Relaxed structures: R-3 BaSnF6(10-10) on C2/c GdNbO4(010)

1 cell of BaSnF6(10-10) on 2 of GdNbO4(010), with [0001] along [100]; the film is strained by +5.0% and −3.8% in the plane and +0.0% along its normal. The learned potential PET-MAD placed the film on the substrate, for up to three pairs of terminations. DFT then relaxed up to 6 Å on each side of the interface, with the rest of the substrate held and the rest of the film rigid, and the same atoms of each slab alone.

The interface (9 Ba, 54 F, 16 Gd, 16 Nb, 64 O and 9 Sn atoms), relaxed in r2SCAN+rVV10:
168
Lattice="-4.6972 5.3099 0 -5.4927 -5.3099 0 0 0 56" pbc="T T F"
O -5.345 -1.091 7.158
O -7.386 1.103 7.157
O -2.292 1.103 7.157
O -4.947 4.219 7.158
Gd -4.019 -2.654 8.144
Gd -3.622 2.656 8.144
Nb -6.369 0.002 8.203
Nb -1.274 0.002 8.203
O -5.538 -4.035 9.024
O -7.592 -1.275 9.019
O -2.497 -1.275 9.019
O -5.141 1.275 9.024
O -4.987 -1.322 9.835
O -7.746 1.322 9.834
O -2.651 1.322 9.834
O -4.59 3.988 9.835
Nb -8.917 0.002 10.606
Nb -3.822 0.002 10.606
Gd -6.566 -2.654 10.848
Gd -6.168 2.656 10.848
O -5.436 -4.464 11.724
O -7.699 -0.845 11.721
O -2.604 -0.845 11.721
O -5.038 0.846 11.724
O -5.214 -1.815 12.598
O -7.524 1.815 12.598
O -2.429 1.815 12.598
O -4.816 3.495 12.598
Gd -6.369 0 13.493
Gd -1.274 0 13.493
Nb -4.02 -2.655 13.74
Nb -3.622 2.655 13.74
O -5.171 -3.954 14.561
O -7.964 -1.356 14.561
O -2.869 -1.356 14.561
O -4.773 1.356 14.561
O -5.417 -1.356 15.265
O -7.321 1.356 15.265
O -2.226 1.356 15.265
O -5.019 3.954 15.265
Nb -6.568 -2.655 16.086
Nb -6.17 2.655 16.086
Gd -8.916 0 16.333
Gd -3.821 0 16.333
O -5.374 -3.495 17.228
O -7.761 -1.815 17.228
O -2.666 -1.815 17.228
O -4.976 1.815 17.228
O -5.175 -0.84 18.105
O -7.562 0.84 18.105
O -2.467 0.84 18.105
O -4.777 4.47 18.105
Gd -4.02 -2.655 19
Gd -3.622 2.655 19
Nb -6.369 0 19.247
Nb -1.274 0 19.247
O -5.616 -4.011 20.068
O -7.519 -1.299 20.068
O -2.424 -1.299 20.068
O -5.218 1.299 20.068
O -4.972 -1.299 20.773
O -7.765 1.299 20.773
O -2.67 1.299 20.773
O -4.574 4.011 20.773
Nb -8.916 0 21.594
Nb -3.821 0 21.594
Gd -6.568 -2.655 21.84
Gd -6.17 2.655 21.84
O -5.413 -4.47 22.735
O -7.723 -0.84 22.735
O -2.628 -0.84 22.735
O -5.015 0.84 22.735
O -5.217 -1.812 23.611
O -7.535 1.813 23.594
O -2.43 1.805 23.621
O -4.822 3.485 23.643
Gd -6.362 -0.002 24.503
Gd -1.269 0.003 24.515
Nb -4.032 -2.671 24.749
Nb -3.605 2.655 24.772
O -5.172 -3.979 25.541
O -7.963 -1.324 25.524
O -2.824 -1.387 25.577
O -4.801 1.369 25.606
O -7.381 1.384 26.225
O -5.366 -1.386 26.315
O -2.27 1.354 26.306
O -4.968 3.932 26.344
Nb -6.199 2.662 27.051
Nb -6.597 -2.66 27.192
Gd -8.879 0.04 27.309
Gd -3.806 -0.01 27.316
O -7.841 -1.788 28.173
O -2.446 -1.618 28.223
O -5.605 -3.761 28.269
O -5.191 1.61 28.28
F -7.497 1.006 28.872
F -5.424 -1.071 28.961
F -3.63 0.39 29.732
Sn -5.682 0.606 30.047
Ba -3.465 -2.238 30.592
F -7.494 -2.75 31.026
F -5.548 2.335 30.995
F -7.367 0.322 31.103
F -1.431 -0.343 31.444
F -5.088 -0.482 31.647
F -5.034 -3.862 31.994
Sn -1.466 1.353 32.456
Ba -3.679 4.082 32.516
F -3.363 1.244 32.953
F -3.156 -1.85 33.177
F -6.83 -2.283 33.539
F -7.341 0.632 33.643
F -0.894 0.246 33.992
F -5.419 2.446 34.165
Ba -4.971 -0.349 34.575
Sn -7.311 2.302 34.687
F -4.534 -3.149 35.062
F -8.945 -0.951 35.245
F -2.574 -1.347 35.729
F -2.975 1.52 35.679
F -6.791 1.126 36.164
F -6.545 -1.944 36.362
Ba -0.618 0.528 36.762
Sn -2.966 3.184 36.76
F -4.882 3.01 37.154
F -4.633 -0.066 37.358
F -4.156 -2.905 37.792
F -8.451 -0.462 37.842
F -2.479 2.011 38.277
F -2.233 -1.06 38.475
Sn -4.147 -1.24 38.873
Ba -6.496 1.413 38.874
F -6.062 -1.415 39.267
F -5.813 -4.491 39.471
F -4.541 3.289 39.905
F -4.139 0.423 39.955
F -3.66 -2.414 40.389
F -8.111 -0.175 40.588
Ba -2.184 2.298 40.987
Sn -4.532 4.954 40.986
F -1.75 -0.53 41.38
F -6.198 1.704 41.583
F -5.721 -1.135 42.018
F -5.32 -4.002 42.068
F -4.045 3.781 42.502
F -3.799 0.711 42.7
Ba -3.34 -2.115 43.143
Sn -5.716 0.527 43.083
F -7.63 0.381 43.5
F -7.433 -2.732 43.808
F -1.401 -0.186 44.158
F -5.695 2.168 44.191
F -5.193 -0.637 44.595
F -4.958 -3.652 44.81
Ba -3.794 4.059 45.221
Sn -1.351 1.433 45.32
F -3.26 1.262 45.805
F -3.012 -1.855 45.861
F -7.355 0.652 46.349
F -6.921 -2.188 46.379
F -0.751 0.214 46.718
F -5.349 2.49 46.997
Ba -4.958 -0.385 47.218
Sn -7.28 2.327 47.461
F -4.527 -3.028 47.755
F -2.724 -1.319 48.497
F -6.622 1.086 48.843

The strained slab of R-3 BaSnF6(10-10) alone (9 Ba, 54 F and 9 Sn atoms), relaxed in r2SCAN+rVV10:
72
Lattice="-4.6972 5.3099 0 -5.4927 -5.3099 0 0 0 33.6" pbc="T T F"
F -6.354 1.726 6.864
F -5.594 -1.178 7.236
F -3.768 0.544 7.932
Sn -5.703 0.498 8.251
Ba -3.327 -2.097 8.458
F -7.626 0.346 8.723
F -7.53 -2.692 8.973
F -1.369 -0.28 9.305
F -5.623 2.179 9.344
F -5.258 -0.627 9.843
F -5.022 -3.732 9.875
Sn -1.436 1.404 10.371
Ba -3.706 4.079 10.465
F -3.32 1.176 10.872
F -3.076 -1.843 11.075
F -6.883 -2.286 11.523
F -7.301 0.657 11.498
F -0.841 0.262 11.878
F -5.356 2.449 12.174
Ba -4.94 -0.362 12.538
Sn -7.268 2.301 12.593
F -4.494 -3.153 12.961
F -8.93 -0.955 13.171
F -2.961 1.516 13.605
F -2.559 -1.35 13.655
F -6.777 1.123 14.089
F -6.531 -1.948 14.288
Ba -0.604 0.525 14.687
Sn -2.951 3.181 14.686
F -4.867 3.006 15.08
F -4.618 -0.07 15.283
F -4.141 -2.909 15.718
F -8.437 -0.465 15.768
F -2.465 2.008 16.202
F -2.219 -1.063 16.401
Sn -4.132 -1.244 16.799
Ba -6.482 1.41 16.8
F -6.048 -1.419 17.193
F -5.799 -4.495 17.396
F -4.526 3.286 17.831
F -4.125 0.42 17.881
F -3.646 -2.417 18.315
F -8.097 -0.178 18.513
Ba -2.17 2.295 18.913
Sn -4.517 4.951 18.912
F -1.736 -0.534 19.306
F -6.184 1.7 19.509
F -5.707 -1.139 19.944
F -5.306 -4.005 19.994
F -4.031 3.778 20.428
F -3.784 0.707 20.626
Sn -5.701 0.524 21.008
Ba -3.326 -2.118 21.069
F -7.616 0.378 21.425
F -7.419 -2.736 21.734
F -1.387 -0.19 22.084
F -5.681 2.164 22.117
F -5.178 -0.64 22.52
F -4.944 -3.655 22.736
Ba -3.78 4.056 23.147
Sn -1.337 1.43 23.245
F -3.246 1.258 23.731
F -2.998 -1.858 23.787
F -6.907 -2.191 24.305
F -7.34 0.649 24.275
F -0.736 0.211 24.644
F -5.335 2.487 24.923
Ba -4.943 -0.388 25.144
Sn -7.266 2.323 25.387
F -4.512 -3.032 25.681
F -2.709 -1.322 26.423
F -6.608 1.083 26.768
